Relaxed surfaces of La2Tc3O9 (P-3c1)

Miller indices refer to the conventional cell with roughly a = 5.6 Å, c = 13.5 Å. A slab's termination, or an adsorbate's site, needn't be the most stable one. Unless it was free, the lattice is the bulk crystal's, which may come from another functional.

A (01-12) slab (12 La, 54 O and 18 Tc atoms), relaxed in r2SCAN with the first 28 atoms held:
84
Lattice="5.5748 0 0 0 16.5448 0 0 0 25.8385" pbc="T T F"
O 1.507 6.775 11.74
O 1.28 15.048 11.74
O 1.642 1.131 11.929
O 1.251 3.992 11.888
O 1.145 9.404 11.929
O 1.537 12.264 11.888
Tc 0 0 12.089
Tc 2.787 2.792 12.064
Tc 0 5.481 12.114
Tc 2.787 8.272 12.089
Tc 0 11.064 12.064
Tc 2.787 13.753 12.114
O 4.429 7.141 12.249
O 3.933 15.413 12.249
O 4.038 4.281 12.29
O 4.324 12.553 12.29
O 4.294 1.497 12.438
O 4.068 9.769 12.438
O 0.362 0.163 14.05
O 2.426 2.655 14.049
La 0 2.855 14
O 0.286 5.545 14.049
O 2.426 8.435 14.05
O 0.362 10.927 14.049
La 2.787 11.128 14
O 2.501 13.817 14.049
La 0 8.235 14.098
La 2.787 16.507 14.098
O 4.078 1.285 8.004
O 4.102 4.126 8.009
O 4.284 9.558 8.004
O 4.26 12.398 8.009
O 4.167 6.844 8.059
O 4.196 15.116 8.059
Tc 5.508 0.04 8.25
Tc 2.854 8.313 8.25
O 1.397 1.312 8.281
Tc 2.784 2.715 8.256
O 1.414 4.145 8.301
Tc 5.502 5.393 8.256
O 1.391 9.585 8.281
Tc 0.003 10.987 8.256
O 1.374 12.417 8.301
Tc 2.86 13.665 8.256
O 1.396 6.854 8.525
O 1.392 15.127 8.525
La 2.741 5.41 10.006
La 0.042 8.263 9.981
La 0.047 13.682 10.006
La 2.746 16.535 9.981
O 3.061 2.736 10.117
O 5.188 5.651 10.13
O 3.156 8.146 10.126
O 5.301 11.008 10.117
O 3.174 13.923 10.13
O 5.206 16.418 10.126
O 4.04 1.308 15.794
O 4.463 3.905 15.846
O 4.322 9.581 15.794
O 3.899 12.177 15.846
O 4.003 6.752 15.876
O 4.359 15.024 15.876
Tc 0.032 5.58 16.024
Tc 2.755 13.853 16.024
Tc 0.011 0.035 16.081
Tc 2.766 2.84 16.053
Tc 2.776 8.307 16.081
Tc 0.022 11.112 16.053
O 1.096 1.741 16.177
O 1.223 7.115 16.235
O 1.691 10.013 16.177
O 1.565 15.387 16.235
O 1.568 4.374 16.323
O 1.219 12.647 16.323
La 2.953 5.791 17.787
La 5.409 14.064 17.788
La 5.369 2.742 17.868
La 2.993 11.015 17.868
O 5.364 0.028 17.99
O 3.101 3.091 18.013
O 5.224 5.243 18.01
O 2.999 8.3 17.99
O 5.261 11.364 18.013
O 3.138 13.516 18.01

A (11-22) slab (16 La, 72 O and 24 Tc atoms), relaxed in r2SCAN:
112
Lattice="9.6558 0 0 0 14.5457 0 0 0 25.621" pbc="T T F"
O 0.473 3.074 7.157
O 5.937 4.486 7.407
O 3.082 4.56 8.005
O 8.616 13.813 8.114
Tc 1.915 3.116 8.161
La 8.006 3.912 8.293
O 9.102 6.064 8.328
O 4.326 13.504 8.361
O 7.105 8.297 8.546
Tc 6.696 10.032 8.574
O 8.001 11.325 8.71
La 3.124 11.371 8.67
O 2.761 1.645 8.832
O 6.945 1.631 8.847
Tc 4.947 4.956 8.87
O 2.499 8.738 8.992
Tc 9.592 12.593 9.011
O 1.677 13.445 8.982
La 6.496 13.858 9.177
La 1.628 6.447 9.371
O 5.274 10.768 9.541
O 6.613 5.73 9.627
Tc 8.152 7.046 9.747
Tc 3.236 14.434 9.743
O 1.176 3.75 9.8
O 1.11 10.999 9.797
O 9.591 8.384 9.943
O 5.212 3.532 10.111
O 4.84 0.826 10.46
O 3.699 5.605 10.471
Tc 6.432 1.997 10.639
Tc 1.603 9.245 10.597
O 7.953 3.354 10.688
O 3.594 12.697 10.699
O 9.183 5.818 10.867
O 9.145 12.699 10.885
La 3.164 2.886 11.191
La 8.178 10.213 11.179
O 2.206 0.466 11.409
O 3.185 10.224 11.375
O 7.486 0.549 11.459
Tc 9.633 4.081 11.506
O 7.38 7.779 11.525
Tc 4.85 11.34 11.483
O 6.492 12.46 11.452
O 2.166 7.625 11.577
La 6.445 5.202 11.978
La 1.634 12.495 12.078
O 1.741 4.798 12.189
Tc 3.241 6.175 12.338
O 0.606 9.912 12.317
O 6.028 9.966 12.353
Tc 8.008 13.446 12.409
O 5.968 2.694 12.536
O 4.828 7.325 12.528
O 0.547 2.443 12.557
O 8.515 4.374 13.085
O 4.281 4.624 13.064
O 0 14.288 13.093
Tc 6.475 8.167 13.212
Tc 1.587 0.892 13.282
O 8.455 11.647 13.268
O 4.222 11.701 13.304
O 3.087 2.27 13.432
La 3.194 9.118 13.543
La 8.038 1.866 13.643
O 2.662 13.988 14.044
Tc 4.851 2.986 14.115
Tc 9.634 10.273 14.138
O 7.104 13.835 14.096
O 6.997 6.518 14.162
O 2.621 6.601 14.212
O 7.992 9.153 14.169
O 1.643 11.39 14.246
La 1.664 4.181 14.43
La 6.305 11.4 14.442
O 5.339 8.915 14.736
O 5.301 1.25 14.754
O 6.53 3.713 14.933
O 1.234 8.916 14.922
Tc 8.052 5.07 14.982
Tc 3.225 12.368 15.024
O 1.129 1.462 15.15
O 9.644 6.241 15.161
O 9.272 3.536 15.51
O 4.893 13.229 15.678
O 3.652 3.317 15.821
O 3.718 10.614 15.824
Tc 6.332 0.022 15.874
Tc 1.592 7.179 15.878
O 7.87 1.338 15.994
O 9.209 10.845 16.08
La 3.2 0.621 16.25
La 7.988 7.756 16.444
O 3.151 8.168 16.639
Tc 4.892 9.02 16.61
O 2.329 12.875 16.629
Tc 9.537 2.112 16.751
O 2.067 5.422 16.789
O 7.539 5.437 16.774
O 6.482 10.288 16.911
La 1.704 10.242 16.951
Tc 7.788 11.581 17.047
O 7.379 13.316 17.075
O 5.382 1.004 17.293
La 6.478 3.156 17.328
O 0.502 8.109 17.26
Tc 2.913 3.951 17.46
O 5.867 7.8 17.507
O 1.746 2.507 17.616
O 8.547 2.581 18.214
O 4.354 3.994 18.464

A (0001) slab (4 La, 18 O and 6 Tc atoms, net moment 0.5 μB), relaxed in r2SCAN with the first 9 atoms held:
28
Lattice="5.5748 0 0 -2.7874 4.8279 0 0 0 27.9968" pbc="T T F"
O 2.501 0 12.382
O -1.251 2.166 12.382
O 1.537 2.662 12.382
Tc 2.787 1.609 13.459
La 0 3.219 14.537
O 3.933 0.53 14.729
O 1.28 1.157 14.729
O 3.149 3.141 14.729
Tc 0 0 15.741
O 1.58 0.439 8.004
O 4.404 1.149 8.004
La 0 3.219 7.995
O 2.378 3.24 8.004
Tc 0 0 8.934
O 0.381 1.706 10.035
O -1.5 3.645 10.035
O 1.119 4.305 10.035
La 2.787 1.609 10.052
Tc 0 3.219 11.312
La 2.787 1.609 16.755
O -0.363 1.681 16.795
O 1.513 3.674 16.795
O -1.151 4.302 16.795
Tc 0 3.219 18.092
O 1.132 2.128 19.249
O -1.511 2.784 19.249
O 0.379 4.744 19.249
Tc 2.787 1.609 19.707

A (01-11) slab (12 La, 54 O and 18 Tc atoms), relaxed in r2SCAN with the first 30 atoms held:
84
Lattice="5.5748 0 0 -2.7874 14.2761 0 0 0 29.0372" pbc="T T F"
O 1.251 3.893 12.13
O -0.286 11.115 12.363
O 4.038 4.061 12.597
Tc 0 5.263 12.756
O 1.507 6.611 12.753
La 0 13.688 13.149
O -2.426 13.894 13.158
O -1.145 6.822 13.342
Tc 2.787 7.954 13.499
O 1.145 9.086 13.656
O 2.426 2.015 13.841
La 0 2.221 13.85
O -1.507 9.298 14.246
Tc 0 10.646 14.242
O 1.537 11.848 14.402
O 0.286 4.794 14.635
O -1.251 12.015 14.868
O 4.068 0.289 15.025
Tc 2.787 13.218 15.028
La 0 7.366 15.421
O 2.426 7.572 15.429
O 1.145 0.501 15.614
Tc 2.787 1.633 15.771
O 4.429 2.765 15.928
O 0.362 9.969 16.113
La 2.787 10.175 16.121
O 1.507 2.976 16.517
Tc 0 4.324 16.514
O 4.038 5.526 16.674
O 2.501 12.748 16.907
O 2.715 2.301 7.563
O 2.57 9.771 7.925
O 4.437 4.842 8.141
Tc 2.912 3.872 8.351
O 0.323 12.45 8.647
O 1.576 5.087 8.707
La 2.648 11.899 8.712
Tc -0.042 6.273 9.006
O 4.043 7.467 9.113
O 5.221 0.297 9.257
La 2.908 0.461 9.303
Tc 2.82 8.954 9.575
O 1.279 7.607 9.653
O -1.24 10.198 9.883
O 3.123 3.293 10.104
O 1.545 10.369 10.313
Tc -0.019 11.622 10.464
O -1.53 12.909 10.507
O -0.381 5.903 10.854
La 2.76 5.857 10.933
O 1.15 13.145 11.113
Tc 0.012 0.011 11.171
O 1.685 1.14 11.321
La 0.003 8.633 11.524
O 3.138 8.277 11.576
O 4.314 1.386 11.917
Tc 2.791 2.693 11.99
O 1.248 5.693 17.139
Tc 2.778 6.868 17.276
O -1.3 8.225 17.375
La 0.003 1.083 17.731
O 3.188 1.293 17.668
O 1.646 8.411 17.925
Tc 0.015 9.554 18.043
O -1.555 10.807 18.169
O -0.415 3.617 18.306
La 2.806 3.742 18.362
O 1.304 10.911 18.665
Tc 2.744 12.26 18.826
O 3.116 6.328 19.19
O -1.323 13.512 19.197
O 1.327 2.008 19.613
O 1.441 13.543 19.553
Tc 2.814 0.652 19.709
La 2.906 9.027 19.926
O -0.308 9.338 20.017
O 4.081 2.071 20.188
Tc 0.005 3.279 20.448
La -0.158 11.721 20.357
O 3.082 11.335 20.62
O 1.592 4.512 20.659
Tc 2.931 5.71 20.959
O 4.429 4.75 21.214
O 2.745 7.35 21.669

A (01-13) slab (16 La, 72 O and 24 Tc atoms), relaxed in r2SCAN with the first 42 atoms held:
112
Lattice="5.5748 0 0 -2.7874 19.7554 0 0 0 28.7267" pbc="T T F"
Tc 0 12.456 12.016
O 1.251 10.952 12.091
O 5.289 1.255 12.259
O -1.537 11.315 12.427
Tc 2.787 9.811 12.502
O 1.642 8.156 12.698
La 2.787 18.365 12.745
O 0.362 18.178 12.832
O 1.28 5.543 13.035
Tc 0 7.079 13.08
O 4.294 8.616 13.125
O 2.426 15.736 13.328
La 0 15.549 13.415
O 3.933 6.002 13.461
O 1.537 2.844 13.732
Tc 2.787 4.348 13.658
O 0.286 12.903 13.901
Tc 0 1.703 14.143
O 4.324 3.207 14.069
O 1.145 0.048 14.34
La 0 10.257 14.387
O 2.426 10.07 14.474
O -1.28 17.19 14.677
Tc 0 18.727 14.722
O 4.068 0.508 14.766
O 0.362 7.628 14.969
La 2.787 7.441 15.056
O 1.642 17.649 15.103
Tc 2.787 15.995 15.3
O -1.537 14.491 15.374
O 2.501 4.795 15.542
O 1.251 14.854 15.711
Tc 0 13.35 15.785
La 2.787 2.149 16.028
O -1.145 11.696 15.982
O 0.362 1.962 16.115
O 4.068 9.082 16.319
Tc 2.787 10.619 16.363
O 1.507 12.155 16.408
O -0.362 19.275 16.611
O 1.145 9.542 16.745
La 2.787 19.088 16.698
O 0.322 13.213 7.725
O 2.474 2.78 7.865
La 0.152 3.023 8.056
O -1.339 10.413 8.25
O 1.706 10.579 8.322
Tc 0.131 11.526 8.317
O 0.359 0.701 8.352
La 2.665 0.238 8.684
O 4.092 7.509 8.811
Tc 2.894 9.011 8.785
O 1.421 7.787 9.027
O -0.213 17.494 8.957
Tc 0.067 6.408 9.099
O 4.463 4.651 9.232
La -0.173 14.938 9.408
O 1.549 5.059 9.495
O 3.129 14.515 9.552
Tc 2.822 3.562 9.679
O 4.068 1.999 9.784
O -0.461 12.284 10.036
O 1.137 2.518 10.207
La 2.791 12.003 10.181
Tc -0.011 0.82 10.375
O 1.559 19.046 10.436
O 3.109 9.4 10.622
O -1.213 19.442 10.742
Tc 0.022 17.867 10.841
O 1.126 16.215 11.036
La 2.81 6.673 11.053
O -0.37 6.472 11.239
O 1.5 13.616 11.397
Tc 2.779 15.143 11.393
O -1.523 16.701 11.403
O 3.131 4.179 11.612
La -0.033 3.938 11.819
O -1.137 14.109 11.833
Tc 0.011 7.882 16.934
O 4.319 6.387 17.076
O 3.051 16.424 17.201
O 1.53 6.755 17.385
Tc 2.767 5.232 17.472
O 3.918 3.565 17.588
O -0.383 13.594 17.759
La 2.745 13.842 17.814
O 4.295 0.979 17.976
Tc 0.012 2.512 18.027
O 1.278 4.037 18.001
O 1.66 1.416 18.323
O 3.157 11.133 18.264
La 0.036 11.061 18.352
O 1.308 18.083 18.681
Tc 0.035 19.442 18.694
O -0.305 8.323 18.833
Tc 2.83 16.84 19.019
O -1.553 18.374 18.956
La -0.137 5.657 19.284
O 1.509 15.359 19.295
O 3.115 5.287 19.444
Tc -0.049 14.237 19.543
O -1.36 15.608 19.535
O 1.354 12.686 19.556
La 2.902 2.849 19.778
O -0.332 3.18 19.876
O -1.475 12.922 20.005
Tc 2.872 11.402 20.137
O 3.04 0.455 20.282
O 1.462 10.088 20.444
Tc 0.06 8.832 20.64
O -1.243 10.259 20.642
O 0.155 7.112 21.172

A (01-13) slab (16 La, 72 O and 24 Tc atoms), relaxed in r2SCAN with the first 42 atoms held:
112
Lattice="5.5748 0 0 -2.7874 19.7554 0 0 0 28.7267" pbc="T T F"
Tc 0 12.456 12.016
O 1.251 10.952 12.091
O 5.289 1.255 12.259
O -1.537 11.315 12.427
Tc 2.787 9.811 12.502
O 1.642 8.156 12.698
La 2.787 18.365 12.745
O 0.362 18.178 12.832
O 1.28 5.543 13.035
Tc 0 7.079 13.08
O 4.294 8.616 13.125
O 2.426 15.736 13.328
La 0 15.549 13.415
O 3.933 6.002 13.461
O 1.537 2.844 13.732
Tc 2.787 4.348 13.658
O 0.286 12.903 13.901
Tc 0 1.703 14.143
O 4.324 3.207 14.069
O 1.145 0.048 14.34
La 0 10.257 14.387
O 2.426 10.07 14.474
O -1.28 17.19 14.677
Tc 0 18.727 14.722
O 4.068 0.508 14.766
O 0.362 7.628 14.969
La 2.787 7.441 15.056
O 1.642 17.649 15.103
Tc 2.787 15.995 15.3
O -1.537 14.491 15.374
O 2.501 4.795 15.542
O 1.251 14.854 15.711
Tc 0 13.35 15.785
La 2.787 2.149 16.028
O -1.145 11.696 15.982
O 0.362 1.962 16.115
O 4.068 9.082 16.319
Tc 2.787 10.619 16.363
O 1.507 12.155 16.408
O -0.362 19.275 16.611
O 1.145 9.542 16.745
La 2.787 19.088 16.698
O 0.049 13.17 7.601
O 2.459 2.776 7.861
La 0.136 3.03 8.056
O -1.418 10.381 8.087
O 0.343 0.709 8.349
Tc 0.006 11.511 8.26
O 1.643 10.689 8.543
La 2.65 0.258 8.688
O 4.028 7.515 8.809
Tc 2.837 9.012 8.79
O 1.356 7.816 9.037
O -0.229 17.469 8.957
Tc 0.027 6.415 9.1
O 4.435 4.665 9.212
La -0.226 14.985 9.381
O 1.524 5.074 9.475
O 3.1 14.518 9.542
Tc 2.805 3.574 9.673
O 4.054 2.011 9.785
O -0.387 12.245 10.021
O 1.123 2.527 10.205
La 2.813 12.056 10.258
Tc -0.024 0.828 10.376
O 1.546 19.052 10.427
O 3.153 9.446 10.611
O -1.223 19.446 10.735
Tc 0.016 17.873 10.843
O 1.11 16.214 11.029
La 2.799 6.666 11.067
O -0.381 6.47 11.236
O 1.498 13.634 11.437
Tc 2.765 15.158 11.402
O -1.529 16.702 11.387
O 3.121 4.189 11.6
La -0.04 3.935 11.839
O -1.152 14.099 11.8
Tc 0.011 7.883 16.939
O 4.32 6.388 17.077
O 3.063 16.416 17.195
O 1.534 6.762 17.379
Tc 2.765 5.233 17.481
O 3.911 3.569 17.589
O -0.377 13.587 17.754
La 2.749 13.864 17.835
O 4.285 0.992 17.965
Tc 0.008 2.52 18.031
O 1.27 4.048 17.995
O 1.648 1.424 18.333
O 3.159 11.115 18.264
La 0.038 11.074 18.354
O 1.334 18.108 18.718
Tc 0.022 19.464 18.705
O -0.304 8.326 18.832
Tc 2.812 16.865 19.016
O -1.54 18.375 18.958
La -0.142 5.652 19.293
O 1.49 15.378 19.29
O 3.113 5.301 19.441
Tc -0.056 14.246 19.54
O -1.379 15.591 19.526
O 1.367 12.693 19.555
La 2.901 2.821 19.803
O -0.33 3.19 19.877
O -1.461 12.9 19.997
Tc 2.866 11.399 20.134
O 3.055 0.496 20.31
O 1.445 10.092 20.437
Tc 0.047 8.837 20.64
O -1.267 10.237 20.661
O 0.139 7.122 21.181

A (01-12) slab (24 La, 108 O and 36 Tc atoms), relaxed in r2SCAN:
168
Lattice="11.1495 0 0 0 16.5448 0 0 0 27.4989" pbc="T T F"
O 8.511 2.774 7.842
O 8.703 7.939 7.841
O 11.022 11.081 7.828
O 8.738 14.129 7.848
O 10.805 16.224 7.84
O 10.773 5.862 7.854
La 8.585 0.078 8.043
La 10.935 8.332 8.051
La 8.566 5.412 8.157
La 10.952 13.684 8.15
O 1.478 6.925 9.437
O 6.881 15.195 9.417
O 6.999 6.748 9.545
O 1.361 15.017 9.532
O 7.073 1.213 9.626
O 1.557 1.286 9.649
O 1.303 4.009 9.626
O 6.804 4.061 9.587
O 1.303 9.489 9.608
O 1.563 12.333 9.609
O 7.059 12.281 9.619
Tc 0.125 0 9.714
Tc 8.301 2.781 9.713
Tc 0.126 5.514 9.747
Tc 8.241 8.274 9.709
O 6.803 9.56 9.657
Tc 0.071 11.051 9.7
Tc 8.232 13.789 9.728
O 9.674 4.253 9.94
O 9.839 12.527 9.932
O 9.778 1.399 9.999
Tc 2.744 2.809 9.956
Tc 5.522 5.488 9.996
O 9.933 7.089 10.01
Tc 2.798 8.196 10.006
O 9.737 9.668 9.966
Tc 5.617 11.09 9.977
Tc 2.845 13.764 9.995
O 9.582 15.354 9.998
Tc 5.562 16.462 9.996
O 4.125 4.162 10.081
O 4.281 6.991 10.096
O 4.243 12.442 10.099
O 4.079 15.27 10.085
O 4.24 1.432 10.271
O 4.123 9.714 10.286
La 11.022 2.863 11.642
La 8.531 11.142 11.603
La 5.626 2.791 11.731
O 0.316 0.226 11.785
O 6.077 0.18 11.819
O 2.307 2.633 11.81
O 8.057 2.662 11.8
O 0.317 5.536 11.762
O 5.977 5.56 11.818
La 5.635 8.263 11.768
O 2.303 8.465 11.829
O 8.04 8.507 11.779
O 0.264 10.902 11.784
O 6.095 10.916 11.829
La 2.708 11.07 11.758
O 8.028 13.794 11.76
O 2.408 13.885 11.814
La 2.7 16.529 11.795
La 8.526 16.457 11.825
La 11.019 8.181 11.854
O 4.072 1.312 13.34
O 4.307 9.588 13.322
O 9.653 1.335 13.401
O 9.844 9.603 13.445
O 4.436 3.949 13.535
O 9.972 3.97 13.538
O 4.039 6.818 13.517
O 9.612 6.817 13.523
O 3.973 12.248 13.49
O 4.335 15.08 13.541
O 9.89 15.095 13.516
O 9.501 12.223 13.556
Tc 8.355 2.815 13.736
Tc 5.564 5.62 13.732
Tc 11.145 5.583 13.695
Tc 0 11.09 13.749
Tc 5.575 11.09 13.749
Tc 2.822 13.869 13.747
Tc 8.341 13.876 13.679
Tc 5.586 0.015 13.767
Tc 0.005 0.052 13.804
Tc 2.794 2.82 13.763
Tc 2.809 8.304 13.82
Tc 8.327 8.311 13.752
O 1.648 9.957 13.943
O 1.178 1.666 13.961
O 6.714 1.686 13.964
O 1.259 7.085 13.983
O 6.815 7.1 13.958
O 7.177 9.932 14.009
O 1.538 15.363 13.976
O 7.11 15.362 13.982
O 1.497 4.301 14.098
O 1.305 12.577 14.054
O 7.077 4.323 14.159
O 6.842 12.592 14.177
La 0.13 13.999 15.645
O 5.173 0.076 15.681
O 10.832 0.099 15.737
O 3.093 2.973 15.699
O 8.842 3.002 15.688
O 10.834 5.409 15.714
O 5.073 5.455 15.68
La 2.624 5.724 15.674
La 8.449 5.651 15.704
O 8.742 8.296 15.685
O 3.122 8.386 15.739
La 8.442 11.11 15.741
O 5.055 11.264 15.67
O 10.885 11.278 15.715
O 3.11 13.673 15.719
O 8.847 13.715 15.67
La 5.515 13.917 15.731
La 5.524 2.844 15.768
La 0.128 2.772 15.857
La 2.619 11.038 15.896
O 6.909 4.203 17.228
O 7.026 12.466 17.213
O 7.024 1.473 17.418
O 7.07 6.91 17.413
O 6.907 9.739 17.4
O 6.869 15.189 17.402
Tc 5.627 0.147 17.503
Tc 8.405 2.826 17.543
O 1.372 4.236 17.5
Tc 5.588 5.718 17.503
O 1.567 6.826 17.501
Tc 8.305 8.416 17.504
Tc 5.533 11.09 17.522
O 1.412 12.512 17.533
Tc 8.351 13.984 17.493
O 1.217 15.091 17.489
O 1.476 1.382 17.558
O 1.311 9.654 17.567
Tc 11.024 0.121 17.752
Tc 2.848 2.855 17.786
Tc 11.025 5.635 17.785
Tc 2.917 8.391 17.771
Tc 11.079 11.129 17.799
O 4.347 12.62 17.842
Tc 2.909 13.906 17.79
O 4.345 1.574 17.912
O 9.847 1.626 17.873
O 9.593 4.349 17.85
O 4.077 4.422 17.873
O 9.586 9.847 17.89
O 4.09 9.899 17.88
O 9.847 12.691 17.891
O 9.788 7.163 17.967
O 4.15 15.432 17.953
O 4.268 6.985 18.082
O 9.672 15.255 18.062
La 2.584 0.223 19.342
La 0.198 8.496 19.349
La 0.215 13.848 19.448
La 2.565 5.557 19.456
O 0.377 16.318 19.644
O 2.639 2.861 19.657
O 0.345 5.956 19.659
O 2.412 8.051 19.651
O 0.128 11.099 19.671
O 2.446 14.241 19.658
